Relaxed structures: amorphous Si40Al31Ti19B10 oxide

A learned potential made each cell by melting and quenching, and DFT then relaxed it at 0 K.

A cell of the glass, with its volume free (Al11B3O63Si14Ti7), relaxed in r2SCAN+rVV10:
98
Lattice="10.9459 0 0 0 10.9459 0 0 0 10.9459" pbc="T T T"
O 3.874 2.145 0.007
B 4.185 3.471 0.156
B 1.461 7.283 0.212
O 10.477 10.719 0.34
Al 3.547 0.428 0.508
O 7.166 4.966 0.473
O 9.715 4.202 0.614
O 1.16 8.553 0.6
Si 8.675 5.474 0.661
O 2.4 6.575 0.877
Si 3.907 6.06 1.001
O 1.96 0.127 1.097
O 3.819 4.38 1.082
Si 0.782 10.011 1.083
B 7.834 9.832 1.181
O 7.83 8.543 1.476
O 10.593 1.981 1.564
O 4.717 0.041 1.675
Si 10.003 3.455 2.009
O 8.247 10.79 2.14
O 8.826 6.066 2.156
O 4.545 6.674 2.355
O 0.107 9.853 2.643
Ti 9.798 0.444 2.687
O 5.771 2.14 2.804
Al 8.159 7.518 2.786
O 8.67 3.057 2.857
O 0.109 4.285 2.885
Si 4.906 0.745 3.079
O 0.477 7.016 3.215
Ti 6.917 3.358 3.364
O 6.05 4.912 3.486
O 3.432 1.24 3.722
Si 5.454 6.422 3.652
Si 0.364 5.562 3.846
O 6.773 7.352 3.853
Al 10.9 8.52 3.897
O 9.135 8.277 4.078
O 5.665 10.746 4.113
O 9.67 0.499 4.42
O 1.745 5.15 4.602
O 4.467 6.635 4.93
O 10.18 5.548 5.055
O 6.925 3.013 5.174
Si 3.192 1.242 5.324
O 3.908 3.686 5.255
O 0.776 8.911 5.366
Al 8.025 8.2 5.485
O 2.686 10.713 5.801
Al 5.946 10.857 5.812
O 4.731 1.392 5.942
Ti 2.344 4.181 5.941
O 6.486 9.03 5.915
O 2.011 2.185 6.033
Al 5.353 3.148 6.023
Al 9.256 0.184 6.164
O 7.479 0.705 6.25
O 7.916 6.686 6.41
Si 1.342 9.969 6.4
O 5.746 5.068 6.516
Si 4.473 6.185 6.472
O 8.989 9.373 6.513
O 0.176 0.166 6.71
Al 7.762 2.437 6.701
O 9.51 2.002 6.818
Ti 10.021 5.005 6.752
O 0.519 3.885 6.988
O 3.155 5.452 7.041
O 8.279 4.235 7.051
Si 7.204 5.506 7.226
Ti 0.317 1.989 7.403
O 4.884 7.433 7.413
Si 5.901 8.695 7.42
O 5.043 10.113 7.439
O 6.144 2.754 7.614
O 1.941 9.551 7.86
O 10.275 6.152 8.049
O 3.563 1.44 8.336
Al 8.667 9.264 8.284
Ti 3.432 10.537 8.362
O 7.065 8.591 8.476
O 8.569 0.027 8.629
O 6.889 5.71 8.742
Ti 5.064 2.193 9.059
O 9.988 8.531 9.084
O 0.29 1.841 9.172
Si 10.292 7.023 9.451
O 6.253 1.064 9.633
Si 7.791 0.568 9.936
O 5.028 3.875 10.014
O 3.69 10.315 10.045
O 0.794 6.717 10.115
Al 6.048 5.4 10.183
O 9.142 6.466 10.432
O 8.67 1.766 10.528
Al 10.366 1.435 10.709
O 4.8 6.464 10.688
O 7.5 10.258 10.894

A cell of the glass, with its volume free (Al10B4O63Si14Ti7), relaxed in r2SCAN+rVV10:
98
Lattice="10.5422 0 0 0 10.5422 0 0 0 10.5422" pbc="T T T"
O 2.736 0.828 0.536
O 7.953 9.295 0.534
Al 10.191 3.746 0.778
Ti 2.467 2.722 1.014
O 3.954 3.728 1.065
O 1.327 4.304 1.09
O 5.685 6.511 1.312
O 2.155 9.236 1.333
B 3.104 10.225 1.257
O 10.27 2.111 1.396
Al 1.885 6.031 1.401
O 9.262 4.937 1.594
O 10.17 10.204 1.579
B 9.711 0.94 1.704
O 6.402 3.643 1.839
O 0.478 7.053 1.88
O 4.241 10.206 1.968
Ti 4.938 4.696 2.195
Ti 8.561 9.193 2.208
O 8.399 0.875 2.346
O 8.396 7.242 2.42
Si 9.715 6.214 2.485
O 3.264 5.988 2.564
O 2.398 2.176 2.718
Al 6.592 7.1 2.785
Ti 1.109 9.093 2.807
B 7.133 4.137 2.91
O 6.768 9.011 2.858
Al 5.412 10.07 3.167
O 6.7 5.368 3.302
O 6.03 1.253 3.447
O 1.466 0.162 3.586
Si 7.654 1.626 3.593
B 2.327 1.192 3.652
O 7.836 3.229 3.678
O 2.393 8.168 3.747
O 9.792 9.018 3.712
O 10.222 5.844 3.929
Si 3.477 6.991 3.884
O 5.114 7.377 3.893
O 4.498 3.835 3.963
Al 4.847 2.183 4.463
O 3.329 1.234 4.624
O 4.851 9.711 4.793
O 8.137 0.896 4.935
O 1.826 3.769 4.908
O 10.341 2.184 5.167
O 3.286 6.198 5.244
Al 3.331 4.488 5.287
O 8.06 5.867 5.433
Al 9.246 8.917 5.393
Al 9.799 6.062 5.587
O 7.493 8.706 5.564
Ti 5.829 8.237 5.728
Si 0.625 3.408 5.882
Si 9.327 1.246 6.016
O 5.35 1.734 6.08
Ti 3.774 10.472 6.15
O 10.21 7.706 6.173
O 2.267 9.615 6.227
O 9.918 10.279 6.343
O 10.357 4.67 6.422
O 5.906 6.705 6.668
O 3.882 3.777 6.756
Si 7.248 5.772 6.784
O 4.957 9.213 7.189
O 8.778 2.01 7.281
Si 4.542 2.452 7.318
O 1.116 2.678 7.285
O 6.784 4.324 7.338
Ti 0.873 9.153 7.389
O 3.494 1.19 7.61
O 8.301 6.36 7.874
O 1.578 7.637 8.085
O 1.68 4.961 8.556
O 1.291 10.345 8.609
O 5.33 2.692 8.701
Si 1.22 3.438 8.688
Si 5.279 9.254 8.837
Si 6.434 3.882 8.877
O 9.125 8.671 8.866
O 6.752 9.961 8.87
Al 8.907 2.281 8.96
Al 2.727 0.66 9.24
Si 1.395 6.449 9.152
Si 8.913 7.056 9.165
O 10.312 3.324 9.527
O 5.441 7.772 9.473
O 4.064 10.033 9.482
O 2.244 2.515 9.569
O 7.711 3.321 9.645
O 5.772 5.154 9.64
O 10.337 6.434 9.596
Si 8.213 9.862 9.578
O 8.959 0.713 9.672
Si 6.161 6.581 10.278
O 7.775 6.793 10.292
O 2.358 6.617 10.414

A cell of the glass, with its volume free (Al12B4O64Si14Ti6), relaxed in r2SCAN+rVV10:
100
Lattice="11.1954 0 0 0 11.1954 0 0 0 11.1954" pbc="T T T"
Si 0.85 0.942 0.04
O 8.026 10.27 0.144
O 10.698 0.058 0.159
O 0.225 5.708 0.23
O 0.478 2.484 0.442
O 5.09 5.622 0.428
Al 2.17 9.529 0.351
O 6.402 1.03 0.465
O 1.07 8.188 0.77
O 1.956 0.041 0.885
O 5.42 9.77 0.932
O 8.805 1.894 0.998
Si 7.187 2.328 1.016
Si 6.679 10.707 1.051
O 3.106 9.26 1.816
Al 0.496 5.518 2.003
Ti 4.24 5.483 1.964
O 2.19 5.931 2.083
Ti 10.335 2.457 2.279
O 3.657 3.824 2.257
Al 4.981 8.777 2.315
O 6.745 2.697 2.507
O 11 4.046 2.468
O 4.031 7.291 2.544
O 9.301 8.713 2.533
O 7.289 10.854 2.519
Ti 2.127 7.672 2.723
O 6.554 8.053 2.658
O 3.656 1.165 2.819
Ti 2.773 10.841 2.811
O 0.318 1.207 2.86
O 8.524 6.247 2.852
O 11.165 6.884 2.934
O 5.867 5.433 3.046
Si 6.98 6.623 3.224
Si 9.662 7.375 3.337
O 1.134 10.046 3.342
Al 8.415 9.897 3.409
O 9.096 2.471 3.593
Al 3.64 2.725 3.564
O 4.475 9.904 3.682
Si 0.027 11.146 3.889
Si 7.52 2.533 3.976
O 9.697 10.85 4.06
O 2.319 7.493 4.48
O 7.076 1.147 4.719
O 7.121 3.811 4.836
O 4.451 3.624 4.865
O 6.896 6.704 4.883
O 9.444 7.643 4.925
B 4.364 10.533 4.884
O 2.385 2.388 4.979
B 2.844 6.311 5.047
O 7.531 9.588 5.026
O 3.07 11.051 5.01
Ti 5.739 5.042 5.168
O 2.029 5.237 5.208
O 0.593 0.459 5.318
O 4.182 6.183 5.327
Si 6.915 11.022 5.633
Si 2.057 0.958 5.699
Al 7.926 7.868 5.74
Al 2.947 3.911 5.85
O 5.307 10.77 5.81
O 6.056 4.979 6.949
O 7.651 0.063 7.035
O 2.16 0.94 7.287
O 7.633 7.558 7.406
O 3.035 3.68 7.501
O 2.825 7.874 7.742
O 10.723 0.747 7.802
B 6.797 4.639 8.005
O 1.054 9.854 8.102
Ti 9.048 0.194 8.184
Si 1.022 0.275 8.247
O 7.559 3.58 8.238
B 3.859 7.086 8.232
O 5.121 7.611 8.193
Si 6.634 7.277 8.636
O 3.594 5.899 8.813
Si 1.845 8.611 8.792
Si 3.229 4.297 8.964
O 6.665 5.598 9.12
O 9.209 9.933 9.109
O 0.795 7.524 9.434
O 8.609 1.366 9.605
O 1.374 0.861 9.707
Al 8.471 3.168 9.653
O 4.557 3.672 9.662
O 1.883 4.13 9.822
O 9.978 3.856 9.925
O 7.113 8.031 9.946
O 2.725 9.254 9.98
Al 5.767 4.602 10.421
Al 8.569 8.827 10.361
Al 0.355 4.006 10.558
Si 0.13 7.315 10.904
O 9.811 7.784 10.913
O 7.132 3.493 11.018
Al 9.082 0.487 11.075

A cell of the glass, with its volume free (Al11B3O65Si15Ti7), relaxed in r2SCAN+rVV10:
101
Lattice="10.8278 0 0 0 10.8278 0 0 0 10.8278" pbc="T T T"
Al 0.409 6.6 0.083
O 2.724 9.099 0.057
O 5.37 9.303 0.108
O 9.451 6.828 0.38
O 10.386 9.286 0.364
O 7.872 9.158 0.771
O 3.983 7.189 0.914
O 6.894 0.9 0.99
Si 6.432 2.402 1.205
O 6.573 6.122 1.239
Ti 8.045 5.206 1.293
O 4.035 4.467 1.385
O 2.527 1.841 1.513
O 1.032 7.362 1.546
Al 1.158 0.659 1.709
Al 4.934 5.931 1.748
O 7.466 3.494 1.812
Ti 2.723 8.229 2.052
Al 0.082 8.754 2.055
O 5.12 2.22 2.288
O 1.479 9.802 2.271
Ti 3.27 3.301 2.41
O 10.552 1.026 2.551
Al 8.058 9.251 2.637
O 4.149 9.13 2.721
O 9.521 8.376 2.872
O 8.681 5.807 2.957
O 8.417 0.031 3.076
O 2.015 4.372 3.196
B 9.431 0.904 3.323
O 2.751 6.992 3.398
O 5.108 5.776 3.496
O 7.119 8.071 3.537
Si 5.178 1.709 3.873
Si 8.105 6.878 4.02
Si 2.136 5.696 4.137
O 5.026 0.158 4.22
O 6.638 2.118 4.324
O 3.851 2.614 4.335
Si 4.211 9.588 4.263
O 9.262 1.702 4.461
O 0.763 8.658 4.737
O 0.719 6.08 4.821
O 2.747 9.985 4.774
O 7.227 5.912 5.122
B 1.447 9.824 5.145
Ti 5.266 5.778 5.218
O 9.194 7.346 5.203
O 4.764 8.393 5.246
Si 7.862 1.645 5.287
O 3.229 5.219 5.283
Si 10.81 7.4 5.364
Al 2.971 3.482 5.739
O 1.304 3.156 5.803
O 5.748 4.103 5.837
O 0.847 10.763 5.844
O 7.468 0.182 5.874
O 9.748 4.314 6.308
O 7.826 2.75 6.454
Ti 8.009 4.608 6.479
B 7.99 9.986 6.571
O 7.296 8.787 6.801
Si 0.136 3.299 6.901
O 10.709 7.504 7.013
O 2.564 8.135 7.05
O 9.283 9.942 7.025
Ti 4.305 8.388 7.058
Al 10.72 0.162 7.249
Si 5.394 3.163 7.174
O 4.859 6.425 7.173
O 5.5 1.572 7.346
O 3.814 3.431 7.258
O 10.456 1.862 7.44
Ti 8.689 7.776 7.468
O 8.132 6.095 7.628
O 4.587 10.026 7.655
Al 1.123 8.225 7.999
O 0.678 4.212 8.133
O 6.473 3.89 8.18
O 0.776 9.935 8.444
Si 5.203 0.46 8.513
Si 4.286 6.091 8.691
O 2.812 5.519 8.836
O 6.63 0.058 9.149
O 4.253 7.705 9.128
O 8.74 8.381 9.204
Si 1.708 4.392 9.36
O 4.085 0.841 9.626
O 0.924 7.735 9.647
O 5.322 5.451 9.734
O 2.412 3.043 9.787
Si 6.469 4.282 9.766
Al 1.081 9.604 10.187
O 7.918 4.705 10.269
Al 2.719 1.524 10.444
O 5.871 3.036 10.631
O 0.917 5.019 10.614
Si 4.157 8.398 10.606
O 1.302 0.459 10.756
Si 9.051 8.352 10.77
Al 6.707 10.36 10.795

A cell of the glass, with its volume free (Al11B3O63Si14Ti7), relaxed in r2SCAN+rVV10:
98
Lattice="10.7314 0 0 0 10.7314 0 0 0 10.7314" pbc="T T T"
O 7.586 6.025 0.042
O 2.756 3.397 0.139
O 3.239 5.885 0.096
O 5.525 10.599 0.059
O 0.85 9.822 0.185
O 3.443 8.86 0.307
O 9.524 7.792 0.362
O 7.084 8.634 0.406
B 8.714 3.052 0.505
Al 4.233 4.464 0.486
O 7.313 3.097 0.747
Si 7.997 7.361 0.757
O 1.322 7.23 0.877
Si 4.279 10.061 0.945
O 3.21 0.587 1.021
B 0.128 2.261 1.175
Ti 0.114 8.621 1.264
O 9.53 2.462 1.43
O 4.815 2.913 1.412
Ti 3.003 2.172 1.675
Al 2.556 6.185 1.739
Si 6.32 2.778 2.026
O 1.083 2.326 2.146
O 1.326 5.005 2.188
O 4.109 5.198 2.202
O 7.803 7.215 2.401
O 6.552 1.281 2.536
O 4.869 9.895 2.462
O 9.821 9.052 2.751
O 6.56 3.952 3.09
O 9.046 5.08 3.165
O 3.114 7.056 3.303
Si 5.972 10.716 3.319
O 3.107 1.942 3.505
Ti 0.12 5.154 3.487
Ti 8.397 8.437 3.644
O 1.597 9.142 3.599
Si 4.322 5.878 3.668
O 7.192 9.79 3.799
Ti 7.404 5.397 3.866
O 5.774 6.424 3.954
Al 1.341 2.389 4.069
O 0.454 0.909 4.248
O 0.65 6.757 4.214
Si 1.941 7.719 4.33
O 0.485 3.82 4.585
O 5.266 0.574 4.683
Si 1.164 10.303 4.738
O 3.628 5.014 4.83
O 8.529 7.263 5.03
Al 3.608 1.265 5.212
O 2.538 10.677 5.443
O 7.339 4.691 5.557
O 2.584 2.754 5.679
O 0.146 9.46 5.69
O 2.525 7.801 5.798
Si 3.121 4.215 6.151
O 5.708 8.962 6.276
Al 5.794 10.67 6.308
O 8.882 2.819 6.648
Al 8.791 7.049 6.771
O 4.408 0.977 6.865
Si 8.099 4.199 6.864
O 2.023 5.289 6.885
O 7.254 0.531 6.989
O 4.333 4.058 7.168
O 9.297 5.307 7.161
Si 10.661 9.006 7.224
Al 2.92 6.987 7.254
O 10.507 7.364 7.288
B 9.838 2.389 7.538
O 4.604 6.901 7.534
O 7.259 7.094 7.533
Si 5.862 7.911 7.497
O 9.088 9.402 7.513
Al 0.31 5.082 7.618
O 0.141 3.256 7.86
Si 8.419 0.098 7.99
O 9.672 1.16 8.095
O 7.106 4.092 8.178
O 0.943 9.685 8.24
Si 3.837 1.267 8.382
O 2.491 2.207 8.425
Al 5.363 3.676 8.461
O 2.227 7.57 8.803
O 5.863 8.896 8.819
O 3.373 10.592 9.015
O 5.036 2.079 9.056
O 0.953 5.099 9.304
Ti 1.424 3.127 9.519
O 7.825 10.598 9.489
Ti 2.159 9.409 9.623
O 5.508 4.524 10.007
Al 7.338 4.519 10.023
Al 1.809 6.434 10.05
Si 6.594 9.674 10.011
O 8.986 3.738 10.123
O 0.523 2.045 10.604

A cell of the glass, with its volume free (Al10B4O63Si14Ti7), relaxed in r2SCAN+rVV10:
98
Lattice="10.6702 0 0 0 10.6702 0 0 0 10.6702" pbc="T T T"
Si 2.174 4.029 0.021
Ti 5.936 1.757 0.135
B 4.932 4.846 0.102
O 0.664 8.933 0.242
O 3.583 4.751 0.348
O 3.492 9.025 0.333
Ti 9.417 9.045 0.458
O 9.79 0.114 0.835
Ti 8.84 1.983 0.94
O 5.8 4.083 0.905
O 5.945 8.739 1.045
O 2.107 0.712 1.222
O 4.506 1.6 1.182
O 8.429 3.791 1.218
O 1.105 3.865 1.246
O 7.226 1.385 1.377
Al 0.786 10.324 1.441
Si 4.363 8.692 1.606
Si 7.124 4.571 1.773
O 7.143 6.166 1.827
O 8.683 8.482 1.922
Si 3.439 0.794 2.084
O 9.972 1.891 2.44
O 4.083 7.342 2.415
O 4.217 10.059 2.615
Si 0.916 4.653 2.664
O 0.025 5.98 2.74
Al 7.489 7.565 2.814
O 1.032 9.661 2.989
O 2.386 4.503 3.22
O 6.827 4.004 3.298
O 3.049 1.577 3.473
O 6.064 8.266 3.799
Si 10.125 2.388 3.914
O 4.545 3.913 3.925
O 10.586 3.935 3.909
B 5.73 4.503 3.956
Al 4.562 7.032 4.065
O 8.335 6.918 4.231
O 9.309 10.299 4.219
O 6.711 0.392 4.349
B 3.25 4.426 4.311
Al 9.775 5.815 4.283
Al 0.355 10.323 4.362
O 0.598 1.49 4.638
O 5.884 5.777 4.586
Ti 5.415 9.813 4.657
O 8.736 2.115 4.843
O 3.367 5.813 4.854
Si 8.196 0.474 4.953
Ti 2.504 1.493 5.141
O 3.766 8.316 5.114
O 3.824 0.087 5.376
O 2.703 3.421 5.363
O 8.656 4.808 5.46
Al 7.416 6.084 5.504
O 0.03 6.643 5.478
O 1.554 10.306 5.678
Si 2.875 9.392 6.043
Al 8.402 3.295 6.276
Al 2.958 6.637 6.319
O 5.958 9.46 6.346
O 8.284 0.083 6.528
O 1.798 8.02 6.523
Si 0.154 7.623 6.698
O 9.869 8.934 6.701
O 6.779 3.15 6.756
Al 2.75 3.71 7.121
O 7.114 6.452 7.168
B 9.325 10.108 7.18
O 4.392 6.786 7.254
O 2.118 2.074 7.445
O 9.508 2.645 7.407
O 2.103 5.393 7.356
O 5.126 1.228 7.486
O 4.395 3.838 7.536
O 3.548 9.515 7.54
Si 5.581 2.783 7.753
Ti 5.194 10.136 7.847
O 0.024 6.82 8.114
O 9.824 0.067 8.264
Ti 5.738 6.668 8.3
Si 9.631 1.671 8.666
Si 1.421 6.19 8.701
Si 1.843 1.554 9.016
O 5.735 8.474 8.96
O 2.094 0.002 9.232
O 2.278 7.434 9.177
O 5.929 2.805 9.339
O 0.333 1.98 9.455
O 1.264 4.968 9.71
O 5.897 0.064 9.836
O 8.481 1.845 9.78
O 5.452 5.669 9.823
O 2.653 2.687 9.895
Al 2.163 9.026 9.902
O 8.002 9.059 9.984
Si 6.423 9.225 10.245
